Relaxed structures: P63/mmc Ho(10-11) on Ccce AuSn4(001)

5 cells of Ho(10-11) on 3 of AuSn4(001), with [11-2-3] along [1-10]; the film is strained by +3.9% and −2.6% in the plane and −0.5% along its normal. The learned potential PET-MAD placed the film on the substrate, for up to three pairs of terminations. DFT then relaxed up to 6 Å on each side of the interface, with the rest of the substrate held and the rest of the film rigid, and the same atoms of each slab alone.

The interface (Au12Ho50Sn48), relaxed in r2SCAN+rVV10:
110
Lattice="-3.2663 5.9015 0 -16.3315 -5.9015 0 0 0 38.4" pbc="T T F"
Sn -18.333 -1.388 6.767
Sn -11.8 -1.388 6.767
Sn -5.267 -1.388 6.767
Sn -14.314 1.385 6.758
Sn -7.781 1.385 6.758
Sn -1.249 1.385 6.758
Au -16.327 0.008 7.98
Au -9.794 0.008 7.98
Au -3.262 0.008 7.98
Sn -15.309 -4.345 8.675
Sn -14.082 -1.548 8.673
Sn -7.549 -1.548 8.673
Sn -12.042 1.556 8.675
Sn -5.51 1.556 8.675
Sn -4.283 4.354 8.673
Sn -17.505 -1.573 9.934
Sn -10.972 -1.573 9.934
Sn -4.44 -1.573 9.934
Sn -15.156 1.577 9.942
Sn -8.623 1.577 9.942
Sn -2.091 1.577 9.942
Au -13.065 0.001 10.958
Au -6.533 0.001 10.958
Au 0 0.001 10.958
Sn -14.134 -4.356 12.026
Sn -15.263 -1.545 12.026
Sn -8.73 -1.545 12.026
Sn -10.867 1.545 12.026
Sn -4.335 1.545 12.026
Sn -5.464 4.356 12.026
Sn -18.529 -1.545 13.122
Sn -11.997 -1.545 13.122
Sn -5.464 -1.545 13.122
Sn -14.134 1.545 13.122
Sn -7.601 1.545 13.122
Sn -1.068 1.545 13.122
Au -16.371 0.001 14.134
Au -3.279 -0.042 14.127
Au -9.742 -0.083 14.178
Sn -7.704 -1.877 15.121
Sn -11.957 1.195 15.23
Sn -15.175 -4.144 15.268
Sn -14.152 -1.225 15.345
Sn -4.978 1.822 15.29
Sn -4.307 4.755 15.359
Sn -7.958 1.366 15.939
Sn -4.392 -1.477 16.352
Sn -10.944 -2.682 16.522
Sn -17.583 -0.754 16.863
Sn -17.429 -3.632 17.361
Au -6.122 0.185 17.92
Au -12.48 1.329 18.005
Sn -7.739 -2.162 18.067
Sn -14.978 0.077 18.066
Sn -3.832 1.796 18.121
Sn -13.331 -3.153 18.211
Sn -5.198 4.439 18.23
Sn -10.377 -0.47 18.438
Sn -8.182 1.828 18.778
Au -15.667 -5.31 18.964
Ho -4.683 -1.276 19.897
Ho -15.798 -2.569 20.007
Ho -10.609 -3.127 20.186
Ho -13.034 -0.651 20.286
Ho -1.898 0.824 20.329
Ho -10.633 1.871 20.481
Ho -2.872 4.098 20.488
Ho -5.613 1.947 20.632
Ho -8.073 -0.614 20.746
Ho -16.638 0.701 20.702
Ho -15.982 -5.118 22.916
Ho -10.736 -0.509 22.945
Ho -8.208 2.018 22.941
Ho -13.387 -2.701 22.993
Ho -5.534 4.429 22.96
Ho -16.796 -1.775 23.223
Ho -5.7 -0.532 23.241
Ho -14.18 0.676 23.255
Ho -3.146 1.863 23.326
Ho -8.352 -2.95 23.404
Ho -10.989 -2.709 25.579
Ho -8.376 -0.348 25.579
Ho -16.869 0.832 25.579
Ho -5.763 2.012 25.579
Ho -3.15 4.373 25.579
Ho -17.013 -4.074 26.023
Ho -14.4 -1.713 26.023
Ho -3.295 -0.533 26.023
Ho -11.787 0.647 26.023
Ho -9.174 3.008 26.023
Ho -8.592 -2.669 28.39
Ho -17.084 -1.489 28.39
Ho -5.979 -0.309 28.39
Ho -14.471 0.872 28.39
Ho -3.366 2.052 28.39
Ho -14.621 -4.008 28.843
Ho -12.008 -1.647 28.843
Ho -9.395 0.713 28.843
Ho -6.782 3.074 28.843
Ho -4.169 5.434 28.843
Ho -17.347 -3.788 31.053
Ho -14.734 -1.428 31.053
Ho -3.629 -0.248 31.053
Ho -12.121 0.933 31.053
Ho -9.508 3.293 31.053
Ho -12.232 -3.907 31.448
Ho -9.619 -1.546 31.448
Ho -18.111 -0.366 31.448
Ho -7.006 0.814 31.448
Ho -4.393 3.175 31.448

The strained slab of P63/mmc Ho(10-11) alone (Ho50), relaxed in r2SCAN+rVV10:
50
Lattice="-3.2663 5.9015 0 -16.3315 -5.9015 0 0 0 25.6" pbc="T T F"
Ho -15.916 -2.788 7.363
Ho -4.81 -1.607 7.364
Ho -13.303 -0.427 7.363
Ho -2.197 0.754 7.363
Ho -10.689 1.933 7.363
Ho -10.735 -2.971 7.692
Ho -8.121 -0.61 7.693
Ho -16.614 0.57 7.693
Ho -5.509 1.75 7.693
Ho -2.896 4.111 7.693
Ho -16.058 -5.114 9.869
Ho -13.445 -2.754 9.869
Ho -10.832 -0.394 9.869
Ho -8.219 1.967 9.869
Ho -5.606 4.328 9.869
Ho -8.401 -2.895 10.325
Ho -16.894 -1.714 10.325
Ho -5.788 -0.534 10.326
Ho -14.281 0.647 10.326
Ho -3.175 1.827 10.325
Ho -11.075 -2.672 12.582
Ho -8.462 -0.311 12.582
Ho -16.955 0.869 12.582
Ho -5.849 2.05 12.582
Ho -3.236 4.41 12.582
Ho -17.1 -4.037 13.025
Ho -14.486 -1.676 13.025
Ho -3.381 -0.496 13.025
Ho -11.873 0.684 13.025
Ho -9.26 3.045 13.025
Ho -8.678 -2.632 15.393
Ho -17.171 -1.452 15.393
Ho -6.065 -0.271 15.393
Ho -14.557 0.909 15.393
Ho -3.452 2.089 15.393
Ho -14.707 -3.971 15.845
Ho -12.094 -1.61 15.845
Ho -9.481 0.75 15.845
Ho -6.868 3.111 15.845
Ho -4.255 5.472 15.845
Ho -17.433 -3.751 18.055
Ho -14.82 -1.391 18.055
Ho -3.715 -0.21 18.055
Ho -12.207 0.97 18.055
Ho -9.594 3.33 18.055
Ho -12.318 -3.87 18.451
Ho -9.705 -1.509 18.451
Ho -18.197 -0.329 18.451
Ho -7.092 0.851 18.451
Ho -4.479 3.212 18.451
